Relaxed point defects in Tl4MoO5 (P213)

Each is one defect in a periodic cell, named by the atoms that it adds and removes. Nearby atoms may have rearranged, and its site needn't be the most stable one. Unless it was free, the lattice is the bulk crystal's, which may come from another functional.

O in place of one Tl atom (Mo8O41Tl31, charge -3), loosely relaxed in r2SCAN:
80
Lattice="10.0139 10.0139 0 10.0139 0 -10.0139 0 10.0139 -10.0139" pbc="T T T"
O 12.308 12.278 -17.75
O 18.115 17.064 -17.176
Tl 16.018 16.023 -16.991
Tl 8.225 9.109 -16.065
O 10.967 8.759 -15.963
Tl 10.911 11.766 -16.042
Tl 19.495 15.681 -15.776
Tl 14.634 9.545 -14.378
Tl 14.261 19.482 -14.343
O 15.954 15.917 -14.141
O 8.454 7.328 -13.956
Tl 16.017 13.059 -14.031
Tl 13.059 15.996 -14.019
O 12.65 11.199 -13.546
Tl 10.991 9.067 -13.273
Mo 6.961 6.936 -13.1
O 13.142 8.165 -13.083
O 12.871 18.087 -12.963
O 6.084 8.418 -12.717
O 16.149 8.741 -12.466
O 13.872 13.519 -12.342
Mo 12.973 12.027 -12.02
O 17.068 12.866 -11.939
O 6.959 13.156 -11.865
Tl 9.113 3.965 -11.812
Tl 9.086 14.162 -11.843
O 7.337 6.063 -11.612
O 4.118 10.976 -11.313
O 7.545 16.163 -11.289
O 11.442 12.406 -11.227
Tl 14.14 8.175 -10.952
Tl 6.786 10.99 -10.996
Tl 3.989 8.203 -10.915
O 13.92 10.973 -10.939
Tl 17.035 10.617 -10.783
Tl 15.708 14.263 -10.538
Tl 5.649 14.631 -10.479
Tl 10.628 10.618 -9.408
Tl 9.243 17.036 -9.414
Tl 11.767 3.97 -9.123
O 8.702 4.107 -9.066
O 9.061 13.915 -9.079
Tl 11.886 14.125 -9.085
Tl 9.03 6.778 -9.033
O 6.47 12.616 -8.847
O 2.219 8.746 -8.571
O 12.393 8.782 -8.583
O 6.251 2.73 -8.375
Tl 3.994 10.885 -8.272
Tl 14.13 10.921 -8.132
O 12.012 12.004 -8.015
Mo 7.992 12.959 -8.02
Mo 7.921 3.013 -7.875
O 8.795 1.495 -7.791
O 8.806 11.439 -7.639
O 11.167 6.462 -7.396
O 1.609 6.253 -7.252
Mo 11.996 7.985 -7.059
Mo 2.128 7.926 -7.024
O 8.149 6.968 -6.87
O 7.663 13.863 -6.533
Tl 6.061 6.009 -6.397
O 7.925 3.787 -6.281
O 3.725 7.932 -6.258
O 13.475 7.657 -6.142
O 10.931 9.064 -6.12
Tl 8.172 9.093 -5.867
Tl 10.932 11.88 -5.896
Tl 9.539 5.659 -5.387
Tl 3.604 6.071 -4.023
Tl 6.004 3.625 -3.945
O 8.728 7.552 -3.865
O 2.747 1.623 -3.766
O 6.321 6.338 -3.675
Tl 10.617 9.227 -2.985
Mo 7.459 7.47 -2.543
Mo 3.02 2.138 -2.098
O 3.783 3.738 -2.107
O 8.551 8.561 -1.458
O 1.496 2.222 -1.232

O in place of one Tl atom (Mo8O41Tl31, charge -2, atomic moments summing to 0.8 μB), loosely relaxed in r2SCAN:
80
Lattice="10.0139 10.0139 0 10.0139 0 -10.0139 0 10.0139 -10.0139" pbc="T T T"
O 12.405 12.426 -17.653
O 18.144 17.102 -17.19
Tl 16.039 16.067 -17.041
Tl 8.238 9.148 -16.082
Tl 10.915 11.842 -16.044
O 10.96 8.752 -15.908
Tl 19.484 15.693 -15.802
Tl 14.573 9.6 -14.462
Tl 14.357 19.451 -14.327
O 15.966 15.922 -14.183
Tl 16.03 13.082 -14.066
O 8.453 7.359 -13.958
Tl 13.057 16.021 -13.986
O 12.608 11.233 -13.574
Tl 10.946 9.087 -13.284
O 13.126 8.171 -13.164
Mo 6.985 6.886 -13.101
O 12.922 18.14 -12.951
O 6.101 8.329 -12.598
O 16.16 8.857 -12.572
O 13.925 13.489 -12.349
Mo 12.954 12.037 -12.04
O 17.154 12.702 -11.927
O 6.92 13.201 -11.918
Tl 9.223 3.898 -11.761
Tl 9.061 14.229 -11.777
O 7.412 5.918 -11.685
O 4.18 10.961 -11.257
O 11.441 12.465 -11.238
Tl 14.118 8.245 -11.008
Tl 17.256 10.6 -10.989
O 13.847 10.935 -10.968
Tl 6.833 10.996 -11.02
Tl 3.996 8.22 -10.861
Tl 15.745 14.192 -10.53
Tl 5.572 14.571 -10.47
Tl 10.629 10.625 -9.423
Tl 9.254 17.213 -9.424
Tl 11.864 4.04 -9.096
O 8.7 4.136 -9.136
Tl 11.901 14.111 -9.068
Tl 8.991 6.807 -8.982
O 9.092 13.84 -9.046
O 6.48 12.591 -8.878
O 12.339 8.745 -8.546
O 2.136 8.841 -8.539
O 6.291 2.678 -8.438
Tl 4.006 10.923 -8.2
Tl 14.143 10.876 -8.168
Mo 7.964 2.985 -7.958
O 12.028 11.975 -8.012
Mo 7.988 12.913 -8.007
O 8.873 1.489 -7.925
O 8.77 11.381 -7.594
O 1.543 6.299 -7.308
O 11.112 6.432 -7.336
Mo 2.087 7.953 -7.03
Mo 11.954 7.961 -7.016
O 8.091 6.971 -6.785
Tl 6.028 5.953 -6.531
O 7.628 13.83 -6.539
O 7.973 3.732 -6.347
O 3.712 7.905 -6.302
O 13.441 7.636 -6.115
O 10.904 9.043 -6.068
Tl 10.958 11.887 -5.903
Tl 8.189 9.125 -5.791
Tl 9.498 5.629 -5.364
Tl 3.464 6.099 -4.103
Tl 5.926 3.497 -3.962
O 2.752 1.473 -3.708
O 6.299 6.419 -3.715
O 8.789 7.531 -3.614
Tl 10.734 9.282 -2.924
Mo 7.315 7.444 -2.603
Mo 3.028 2.057 -2.062
O 3.744 3.683 -2.141
O 8.441 8.77 -1.281
O 1.515 2.105 -1.178
O 7.426 6.295 -1.227

Tl in place of one O atom (Mo8O39Tl33, charge +1, atomic moments summing to 0.7 μB), loosely relaxed in r2SCAN:
80
Lattice="10.0139 10.0139 0 10.0139 0 -10.0139 0 10.0139 -10.0139" pbc="T T T"
Tl 10.122 10.164 -19.891
O 18.046 16.944 -17
Tl 15.926 15.907 -16.848
Tl 12.925 13.814 -16.379
Tl 8.071 9.066 -15.993
O 10.857 9.087 -15.916
Tl 19.512 15.609 -15.689
Tl 10.321 11.804 -15.41
Tl 14.387 9.63 -14.533
Tl 14.551 19.569 -14.334
Tl 15.867 13.203 -14.119
O 16.058 15.964 -13.951
O 8.575 7.369 -13.883
Tl 13.281 16.054 -13.86
O 12.47 11.441 -13.685
O 13.037 8.141 -13.236
Tl 10.872 9.083 -13.156
Mo 7.113 6.987 -12.961
O 13.143 18.21 -12.944
O 6.249 8.474 -12.561
O 13.719 13.642 -12.279
Mo 12.87 12.105 -12.091
O 16.927 13.027 -12.017
Tl 9.079 3.939 -11.932
O 6.9 13.15 -11.947
Tl 9.023 14.177 -11.825
O 7.551 6.13 -11.474
O 13.923 10.961 -11.209
O 11.381 12.362 -11.173
Tl 14.076 8.171 -11.122
Tl 16.714 10.891 -11.065
O 4.223 11.048 -10.997
Tl 7.003 10.981 -11.033
Tl 4.139 8.278 -10.817
Tl 15.639 14.428 -10.568
Tl 5.575 14.455 -10.452
Tl 11.767 4.398 -9.468
Tl 10.622 10.426 -9.461
O 8.929 4.038 -9.137
Tl 9.225 6.774 -9.133
Tl 11.783 13.977 -9.05
Tl 8.988 16.781 -9.117
O 8.906 13.999 -8.996
O 6.509 2.521 -8.828
O 6.459 12.45 -8.739
O 12.395 8.578 -8.548
O 2.061 9.298 -8.542
Tl 14.127 10.766 -8.303
Tl 4.088 11.276 -8.309
Mo 8.069 2.88 -8.091
O 12.031 11.815 -8.106
O 9.036 1.393 -7.931
Mo 7.981 12.897 -7.938
O 8.936 11.439 -7.653
O 1.151 6.737 -7.518
O 11.666 6.11 -7.19
Mo 1.897 8.271 -7.087
O 8.248 6.777 -6.987
Mo 12.229 7.794 -6.981
Tl 6.098 5.818 -6.877
O 7.815 3.599 -6.492
O 3.471 7.954 -6.359
O 7.655 13.705 -6.405
O 13.79 7.771 -6.162
O 11.072 8.724 -5.991
Tl 8.316 8.921 -5.964
Tl 11.024 11.69 -5.98
Tl 9.537 5.439 -5.538
Tl 3.21 6.076 -4.316
O 6.038 5.985 -4.126
Tl 5.834 3.246 -4.021
O 8.613 7.27 -3.792
O 2.661 1.276 -3.411
Tl 10.997 9.096 -3.238
Mo 7.022 7.032 -3.06
O 6.206 8.587 -2.86
O 3.604 3.643 -2.077
Mo 2.994 2.008 -1.849
O 7.21 6.257 -1.486
O 1.506 2.054 -0.865

Tl in place of one O atom (Mo8O39Tl33, charge -1), relaxed in r2SCAN:
80
Lattice="10.0139 10.0139 0 10.0139 0 -10.0139 0 10.0139 -10.0139" pbc="T T T"
Tl 10.586 10.9 -19.245
O 18.154 16.991 -16.993
Tl 15.972 15.976 -16.935
Tl 12.895 13.651 -16.521
O 10.925 8.992 -16.022
Tl 8.111 9.085 -15.866
Tl 19.56 15.603 -15.688
Tl 10.362 11.811 -15.473
Tl 14.472 9.58 -14.491
Tl 14.568 19.542 -14.467
Tl 15.876 13.187 -14.101
O 16.053 15.98 -14.011
Tl 13.271 16.044 -13.927
O 8.65 7.233 -13.773
O 12.507 11.321 -13.666
O 13.109 8.111 -13.167
Tl 10.909 9.049 -13.192
Mo 7.094 6.979 -12.975
O 13.133 18.264 -13.036
O 6.301 8.53 -12.683
O 13.719 13.568 -12.311
Mo 12.879 12.029 -12.086
O 16.884 12.97 -11.966
Tl 9.032 3.989 -11.886
O 6.924 13.169 -11.911
Tl 9.059 14.154 -11.812
O 7.361 6.16 -11.434
O 13.923 10.917 -11.158
O 11.371 12.3 -11.201
O 4.067 11.099 -11.09
Tl 14.107 8.15 -11.043
Tl 16.841 10.85 -10.968
Tl 6.902 11.008 -10.985
Tl 4.156 8.327 -10.9
Tl 15.565 14.398 -10.559
Tl 5.541 14.546 -10.468
Tl 10.561 10.42 -9.457
Tl 11.777 4.201 -9.366
O 8.532 3.817 -9.153
Tl 9.261 6.59 -9.138
Tl 11.861 13.957 -9.073
Tl 9.121 17.006 -9.102
O 9.056 14.049 -8.963
O 6.515 12.637 -8.82
O 12.256 8.46 -8.636
O 2.311 9.05 -8.564
O 16.055 12.512 -8.648
Tl 4.137 11.261 -8.375
Tl 14.085 10.668 -8.252
O 11.999 11.789 -8.1
Mo 7.645 2.833 -7.972
Mo 8.027 12.985 -7.963
O 8.497 1.311 -7.66
O 8.88 11.465 -7.67
O 1.311 6.562 -7.497
O 11.544 6.102 -7.128
Mo 2.038 8.117 -7.084
O 8.312 6.732 -6.953
Mo 12.135 7.771 -7.017
Tl 6.064 5.975 -6.885
O 7.487 3.741 -6.454
O 7.67 13.78 -6.428
O 13.721 7.746 -6.242
O 3.573 7.841 -6.245
O 11.041 8.797 -6.038
Tl 8.361 8.898 -5.998
Tl 10.982 11.713 -5.976
Tl 9.483 5.283 -5.523
Tl 3.265 6.022 -4.225
O 6.112 6.039 -4.069
Tl 5.908 3.249 -4.032
O 8.707 7.294 -3.78
O 2.816 1.372 -3.671
Tl 10.998 9.205 -3.187
Mo 7.13 7.072 -3.015
O 6.332 8.635 -2.787
O 3.743 3.716 -2.281
Mo 3.007 2.123 -2.088
O 7.35 6.288 -1.451
O 1.407 2.279 -1.355

Tl in place of one O atom (Mo8O39Tl33, charge -3), loosely relaxed in r2SCAN:
80
Lattice="10.0139 10.0139 0 10.0139 0 -10.0139 0 10.0139 -10.0139" pbc="T T T"
Tl 10.749 10.936 -19.222
O 18.13 16.938 -17.012
Tl 13.15 13.13 -16.76
Tl 15.941 15.919 -16.848
O 10.861 8.471 -15.987
Tl 8.151 9.061 -15.86
Tl 10.692 11.66 -15.66
Tl 19.549 15.614 -15.642
Tl 14.532 9.566 -14.771
Tl 14.44 19.55 -14.409
Tl 13.138 15.962 -14.077
Tl 15.989 13.055 -14.015
O 15.972 15.876 -14.022
O 8.518 7.21 -13.766
O 12.731 11.238 -13.629
O 13.165 8.204 -13.283
Tl 10.952 9.105 -13.294
O 12.95 18.199 -13.135
Mo 6.973 6.903 -12.973
O 6.143 8.432 -12.674
O 13.795 13.58 -12.333
Mo 12.946 12.043 -12.077
Tl 9.076 3.991 -11.772
O 16.962 12.861 -11.796
O 6.812 13.17 -11.829
Tl 8.956 14.116 -11.79
O 4.041 10.941 -11.595
O 7.259 6.081 -11.436
O 11.352 12.326 -11.367
Tl 14.098 8.279 -11.125
Tl 3.985 8.235 -10.962
O 13.902 11.01 -10.975
Tl 6.688 10.968 -10.868
Tl 16.996 10.782 -10.76
Tl 15.585 14.292 -10.462
Tl 5.395 14.576 -10.456
Tl 10.565 10.515 -9.535
Tl 11.791 4.324 -9.238
Tl 11.86 14.047 -9.222
Tl 9.199 6.684 -9.107
Tl 9.098 16.954 -9.116
O 8.574 3.918 -9.044
O 9.012 14.052 -9.02
O 6.402 12.777 -8.762
O 12.326 8.693 -8.639
O 2.122 8.781 -8.6
O 6.135 2.569 -8.418
Tl 4.242 10.735 -8.296
Tl 14.035 10.842 -8.169
O 11.924 11.942 -8.123
Mo 7.976 13.002 -8.002
Mo 7.772 2.89 -7.834
O 8.732 11.414 -7.828
O 8.618 1.348 -7.642
O 1.388 6.19 -7.578
O 11.358 6.362 -7.299
Mo 2.008 7.792 -7.138
Mo 12.09 7.948 -7.055
O 8.287 6.79 -6.892
Tl 6.106 5.926 -6.796
O 3.599 7.63 -6.372
O 7.747 13.745 -6.414
O 7.687 3.754 -6.281
O 13.644 7.738 -6.237
O 11.025 8.991 -6.063
Tl 8.267 8.969 -6.026
Tl 10.829 11.867 -6.02
Tl 9.641 5.381 -5.482
Tl 3.281 6.061 -4.193
O 2.61 1.586 -3.954
Tl 5.903 3.284 -3.976
O 6.09 6.187 -4.033
O 8.697 7.441 -3.732
Tl 10.874 9.25 -3.223
Mo 7.13 7.18 -2.958
O 6.356 8.741 -2.648
Mo 2.945 2.132 -2.304
O 3.741 3.719 -2.349
O 1.43 2.242 -1.406
O 7.368 6.329 -1.429

Tl in place of one O atom (Mo8O39Tl33, charge +2, atomic moments summing to 0.4 μB), loosely relaxed in r2SCAN:
80
Lattice="10.0139 10.0139 0 10.0139 0 -10.0139 0 10.0139 -10.0139" pbc="T T T"
Tl 10.068 10.072 -19.943
O 18.23 17.133 -16.927
Tl 14.098 13.632 -16.827
Tl 16.091 16.258 -16.813
O 10.991 9.061 -15.891
Tl 8.253 9.256 -15.926
Tl 11.078 11.747 -15.907
Tl 19.58 15.744 -15.512
Tl 14.45 9.596 -14.505
Tl 14.449 19.49 -14.41
Tl 13.269 15.929 -14.202
Tl 15.924 13.308 -14.096
O 16.078 16.104 -14.027
O 8.56 7.533 -13.787
O 12.56 11.45 -13.697
O 13.087 8.146 -13.205
Tl 10.949 9.137 -13.119
O 13.088 17.974 -13.125
Mo 7.07 7.102 -12.945
O 6.178 8.569 -12.511
O 13.746 13.722 -12.333
Mo 12.939 12.164 -12.114
O 16.961 13.133 -12.081
Tl 9.089 4.06 -11.924
O 6.774 13.019 -11.818
Tl 8.905 14.073 -11.752
O 7.458 6.18 -11.485
O 14.021 11.064 -11.216
O 11.454 12.386 -11.191
Tl 14.117 8.243 -11.075
Tl 16.748 10.961 -11.127
Tl 3.993 8.04 -10.973
O 4.105 10.87 -10.948
Tl 6.854 10.877 -10.862
Tl 15.622 14.454 -10.55
Tl 5.487 14.411 -10.422
Tl 10.457 10.574 -9.459
Tl 11.667 4.241 -9.294
O 9.079 4.135 -9.097
Tl 9.081 6.903 -9.092
Tl 11.679 14.043 -9.065
Tl 9.068 16.749 -9.076
O 8.616 14.027 -8.966
O 6.68 2.542 -8.933
O 12.304 8.813 -8.637
O 2.011 9.147 -8.591
Tl 4.456 10.408 -8.289
Tl 13.997 10.934 -8.297
O 6.119 12.68 -8.24
Mo 8.193 2.919 -8.119
O 11.862 11.923 -8.068
O 9.201 1.453 -7.986
Mo 7.813 13.007 -7.75
O 8.704 11.501 -7.583
O 11.456 6.288 -7.489
O 1.254 6.608 -7.399
Mo 12.101 7.906 -7.135
Mo 1.96 8.185 -7.09
O 8.118 6.81 -6.958
Tl 6.023 5.754 -6.832
O 7.857 3.591 -6.529
O 3.601 7.989 -6.475
O 13.661 7.768 -6.318
O 7.786 13.856 -6.205
O 10.968 8.783 -6.068
Tl 8.191 8.924 -5.9
Tl 10.88 11.712 -5.933
Tl 9.556 5.47 -5.615
Tl 3.204 6.055 -4.24
O 5.945 5.918 -4.057
Tl 5.731 3.158 -3.918
O 8.554 7.142 -3.795
O 2.559 1.112 -3.346
Tl 10.934 8.916 -3.3
Mo 6.978 6.946 -3.022
O 6.212 8.525 -2.823
O 3.57 3.478 -2.046
Mo 2.908 1.863 -1.795
O 7.172 6.174 -1.443
O 1.419 1.981 -0.815

Tl in place of one O atom (Mo8O39Tl33, charge -2, atomic moments summing to 0.4 μB), loosely relaxed in r2SCAN:
80
Lattice="10.0139 10.0139 0 10.0139 0 -10.0139 0 10.0139 -10.0139" pbc="T T T"
Tl 10.682 10.94 -19.214
O 18.147 16.978 -17.017
Tl 15.955 15.955 -16.879
Tl 13.051 13.255 -16.627
O 10.899 8.811 -16.054
Tl 8.099 9.094 -15.891
Tl 19.582 15.644 -15.686
Tl 10.478 11.749 -15.567
Tl 14.459 9.588 -14.588
Tl 14.52 19.537 -14.448
Tl 15.936 13.145 -14.095
Tl 13.211 15.994 -14.022
O 16.011 15.976 -14.013
O 8.604 7.236 -13.792
O 12.524 11.267 -13.62
O 13.099 8.133 -13.221
Tl 10.89 9.055 -13.227
O 13.08 18.227 -13.081
Mo 7.058 6.972 -12.98
O 6.273 8.524 -12.67
O 13.746 13.558 -12.353
Mo 12.899 12.031 -12.071
O 16.899 12.935 -11.897
Tl 9.041 3.978 -11.824
O 6.905 13.18 -11.847
Tl 9.033 14.162 -11.771
O 7.344 6.143 -11.449
O 4.09 11.027 -11.286
O 11.386 12.335 -11.205
Tl 14.073 8.185 -11.083
O 13.935 10.95 -11.095
Tl 4.119 8.278 -10.931
Tl 16.855 10.829 -10.894
Tl 6.856 10.998 -10.906
Tl 15.562 14.381 -10.549
Tl 5.488 14.563 -10.449
Tl 10.56 10.471 -9.465
Tl 11.813 4.256 -9.233
O 8.521 3.867 -9.131
Tl 9.243 6.623 -9.103
Tl 11.911 13.986 -9.085
Tl 9.115 17.009 -9.118
O 9.079 14.081 -8.951
O 6.501 12.74 -8.758
O 6.037 2.549 -8.578
O 12.262 8.565 -8.638
O 2.301 8.971 -8.594
Tl 4.339 10.951 -8.33
Tl 14.084 10.714 -8.209
O 11.995 11.828 -8.076
Mo 7.663 2.859 -7.945
Mo 8.043 13.026 -7.945
O 8.502 1.321 -7.699
O 8.843 11.469 -7.707
O 1.363 6.442 -7.58
O 11.39 6.273 -7.165
Mo 2.046 8.009 -7.131
Mo 12.095 7.881 -7.019
Tl 6.069 5.95 -6.861
O 8.284 6.756 -6.915
O 7.551 3.737 -6.406
O 7.746 13.795 -6.38
O 3.589 7.768 -6.291
O 13.68 7.742 -6.243
Tl 8.319 8.929 -6.004
O 11.043 8.946 -6.031
Tl 10.94 11.79 -5.96
Tl 9.531 5.304 -5.499
Tl 3.262 6.024 -4.225
O 6.103 6.077 -4.07
Tl 5.936 3.255 -3.983
O 2.729 1.438 -3.765
O 8.679 7.38 -3.762
Tl 10.972 9.222 -3.173
Mo 7.108 7.112 -3.002
O 6.286 8.658 -2.747
O 3.776 3.713 -2.316
Mo 3.008 2.124 -2.158
O 7.343 6.307 -1.449
O 1.458 2.284 -1.33

Mo in place of one O atom (Mo9O39Tl32, charge +2), loosely relaxed in r2SCAN:
80
Lattice="10.0139 10.0139 0 10.0139 0 -10.0139 0 10.0139 -10.0139" pbc="T T T"
Mo 11.02 11.018 -18.99
O 17.991 16.974 -16.863
Tl 15.883 15.909 -16.79
Tl 8.139 9.094 -15.947
O 10.986 9.008 -15.664
Tl 11.067 11.854 -15.687
Tl 19.493 15.635 -15.549
Tl 14.414 9.533 -14.458
Tl 14.501 19.52 -14.373
Tl 15.876 13.261 -14.172
Tl 13.253 15.906 -14.126
O 16.044 16.046 -13.999
O 8.537 7.474 -13.845
O 12.552 11.384 -13.616
O 13.131 8.086 -13.075
Mo 7.062 7.054 -12.962
O 13.194 18.008 -13.038
Tl 10.966 9.019 -12.935
O 6.181 8.53 -12.535
O 13.748 13.689 -12.306
Mo 12.876 12.173 -12.054
O 16.953 13.175 -12.068
Tl 9.079 4.059 -11.884
O 6.97 13.101 -11.94
Tl 9.079 14.227 -11.813
O 7.479 6.161 -11.491
Tl 16.633 11.025 -11.186
O 11.358 12.495 -11.216
Tl 14.239 8.242 -10.957
Tl 7.131 10.943 -11.011
O 4.384 11 -10.968
O 13.883 11.097 -11.05
Tl 4.096 8.151 -10.911
Tl 5.606 14.381 -10.468
Tl 15.63 14.481 -10.549
Tl 10.625 10.608 -9.421
Tl 9.026 7.115 -9.069
Tl 11.775 14.149 -9.056
O 6.844 2.523 -8.981
O 9.041 4.37 -9.02
Tl 11.819 4.393 -8.996
O 8.917 13.929 -8.965
Tl 8.878 16.688 -9.002
O 12.535 8.867 -8.617
O 6.432 12.471 -8.611
O 1.947 9.427 -8.364
Tl 4.373 10.983 -8.175
Tl 14.141 11.048 -8.238
Mo 8.262 3.066 -8.092
O 11.995 12.018 -8.069
O 9.46 1.667 -8.014
Mo 7.985 12.892 -7.852
O 11.409 6.442 -7.487
O 1.067 6.782 -7.465
O 8.903 11.424 -7.513
Mo 12.186 8.001 -7.122
Mo 1.91 8.241 -6.953
O 8.1 6.98 -6.908
Tl 5.983 5.921 -6.829
O 7.778 3.613 -6.503
O 3.518 7.812 -6.417
O 7.711 13.776 -6.346
O 13.684 7.74 -6.221
O 11.081 8.981 -6.121
Tl 11.056 11.825 -5.908
Tl 8.256 9.087 -5.783
Tl 9.544 5.581 -5.635
O 5.972 5.935 -4.079
Tl 3.202 5.967 -4.106
Tl 5.895 3.183 -4.031
O 8.599 7.125 -3.764
Tl 11.043 8.89 -3.352
O 2.539 1.076 -3.155
Mo 7 6.973 -3.034
O 6.254 8.563 -2.896
O 3.595 3.538 -2.148
Mo 3.075 1.927 -1.712
O 7.135 6.236 -1.437
Tl 9.406 9.498 -0.587
O 1.675 1.957 -0.515

Mo in place of one O atom (Mo9O39Tl32, charge +4, atomic moments summing to 1.8 μB), loosely relaxed in r2SCAN:
80
Lattice="10.0139 10.0139 0 10.0139 0 -10.0139 0 10.0139 -10.0139" pbc="T T T"
Mo 10.826 10.985 -19.126
O 18.067 16.896 -16.908
Tl 15.931 15.848 -16.83
Tl 8.104 9.032 -16.047
O 11.023 8.971 -15.628
Tl 10.691 11.736 -15.51
Tl 19.515 15.652 -15.46
Tl 14.589 19.396 -14.521
Tl 14.397 9.556 -14.329
Tl 13.222 15.838 -14.257
Tl 15.865 13.209 -14.207
O 16.044 16.049 -14.029
O 8.472 7.576 -13.915
O 12.36 11.415 -13.696
O 13.17 17.965 -13.221
Mo 7.042 7.075 -13
O 13.119 8.023 -13.042
Tl 10.942 8.926 -12.856
O 6.106 8.499 -12.511
O 13.698 13.675 -12.439
Mo 12.855 12.16 -12.148
O 16.85 13.175 -12.054
Tl 8.991 4.039 -11.943
O 7.039 13.087 -11.916
Tl 9.146 14.21 -11.805
O 7.542 6.161 -11.57
O 13.947 11.049 -11.27
O 11.421 12.488 -11.182
Tl 16.579 11.108 -11.057
Tl 3.986 8.104 -11.043
Tl 7.204 10.915 -11.01
Tl 14.2 8.177 -10.918
O 4.401 11.203 -10.688
Tl 15.519 14.644 -10.698
Tl 5.73 14.336 -10.38
Tl 10.626 10.636 -9.413
Tl 11.685 4.641 -9.221
O 8.985 4.407 -8.978
Tl 8.898 7.22 -9.022
Tl 11.922 14.123 -9.046
Tl 9.034 16.615 -8.966
O 8.985 13.979 -8.868
O 6.561 2.905 -8.846
O 12.425 8.854 -8.623
O 9.119 1.5 -8.482
O 6.598 12.341 -8.511
O 1.68 9.455 -8.416
Tl 14.186 10.955 -8.287
Mo 8.153 3.084 -8.16
O 12.108 11.984 -8.092
Tl 4.571 11.009 -8.025
Mo 8.115 12.894 -7.746
O 11.315 6.424 -7.523
O 9.108 11.49 -7.364
O 1.243 6.724 -7.343
Mo 12.153 7.958 -7.133
Mo 1.912 8.285 -6.963
O 8.036 7.029 -6.837
Tl 5.927 6.001 -6.747
O 8.013 3.44 -6.467
O 3.584 8.098 -6.532
O 13.706 7.629 -6.383
O 7.766 13.763 -6.258
O 11.148 8.919 -6.009
Tl 11.288 11.841 -5.9
Tl 8.25 9.135 -5.717
Tl 9.507 5.633 -5.594
Tl 3.238 5.928 -4.067
Tl 5.968 3.211 -3.993
O 6.044 5.987 -4.006
O 8.645 7.25 -3.66
Tl 11.145 9.015 -3.387
O 2.943 1.081 -3.119
Mo 7.046 7.02 -2.938
O 6.27 8.596 -2.733
O 3.555 3.596 -1.969
Mo 3.126 1.949 -1.624
O 7.223 6.246 -1.359
Tl 9.124 9.16 -0.899
O 1.533 1.815 -0.633

Mo in place of one O atom (Mo9O39Tl32, charge +6), loosely relaxed in r2SCAN:
80
Lattice="10.0139 10.0139 0 10.0139 0 -10.0139 0 10.0139 -10.0139" pbc="T T T"
Mo 10.736 10.802 -19.128
Tl 15.898 15.818 -16.889
O 18.103 16.798 -16.932
Tl 8.029 8.935 -16.075
O 11.019 9.037 -15.734
Tl 19.434 15.512 -15.407
Tl 10.516 11.686 -15.01
Tl 14.531 19.503 -14.476
Tl 14.392 9.522 -14.313
Tl 15.824 13.22 -14.264
Tl 13.217 15.845 -14.255
O 16.035 16.012 -14.055
O 8.458 7.539 -13.939
O 12.434 11.345 -13.58
O 13.142 18.006 -13.189
Mo 7.018 7.052 -13.026
O 13.132 7.992 -12.984
Tl 10.967 8.852 -12.798
O 6.073 8.485 -12.573
O 13.72 13.71 -12.451
Mo 12.937 12.183 -12.077
O 16.817 13.218 -12.077
O 7.102 13.061 -12.017
Tl 8.963 4.064 -11.943
Tl 9.201 14.186 -11.851
O 7.498 6.153 -11.573
O 14.093 11.146 -11.182
Tl 7.294 10.883 -11.145
Tl 16.628 11.182 -11.126
O 11.514 12.51 -11.104
Tl 4.028 8.119 -11.038
Tl 14.266 8.231 -10.881
O 4.426 11.203 -10.932
Tl 15.497 14.647 -10.674
Tl 5.768 14.252 -10.473
Tl 11.744 5.155 -9.518
Tl 10.681 10.656 -9.389
Tl 8.89 7.343 -9.027
Tl 11.883 14.161 -8.985
Tl 9.059 16.46 -8.958
O 6.762 2.848 -8.886
O 8.94 13.912 -8.925
O 9.112 4.414 -8.845
O 1.353 9.155 -8.682
O 6.577 12.243 -8.621
O 12.539 8.999 -8.517
O 9.382 1.521 -8.192
Tl 4.646 10.899 -8.155
Tl 14.217 11.087 -8.212
Mo 8.24 3.134 -8.052
O 12.094 12.049 -8.051
Mo 8.066 12.818 -7.814
O 11.421 6.525 -7.555
O 9.075 11.434 -7.402
Mo 12.241 8.042 -7.073
O 1.417 6.573 -7.047
Mo 1.866 8.23 -7.01
O 8.041 7.173 -6.871
Tl 5.925 6.145 -6.778
O 3.559 8.341 -6.732
O 7.917 3.575 -6.421
O 13.78 7.696 -6.299
O 7.675 13.698 -6.345
O 11.201 8.934 -5.92
Tl 11.216 11.903 -5.87
Tl 9.552 5.753 -5.664
Tl 8.27 9.241 -5.676
Tl 5.977 3.17 -4.074
Tl 3.214 5.886 -4.045
O 6.012 5.939 -4.041
O 8.637 7.18 -3.655
Tl 11.111 8.927 -3.372
O 2.598 1.115 -3.071
Mo 7.022 6.947 -2.972
O 6.306 8.551 -2.739
O 3.417 3.607 -2.012
Mo 3.045 1.967 -1.64
O 7.217 6.209 -1.373
Tl 8.878 8.909 -1.067
O 1.579 1.769 -0.34
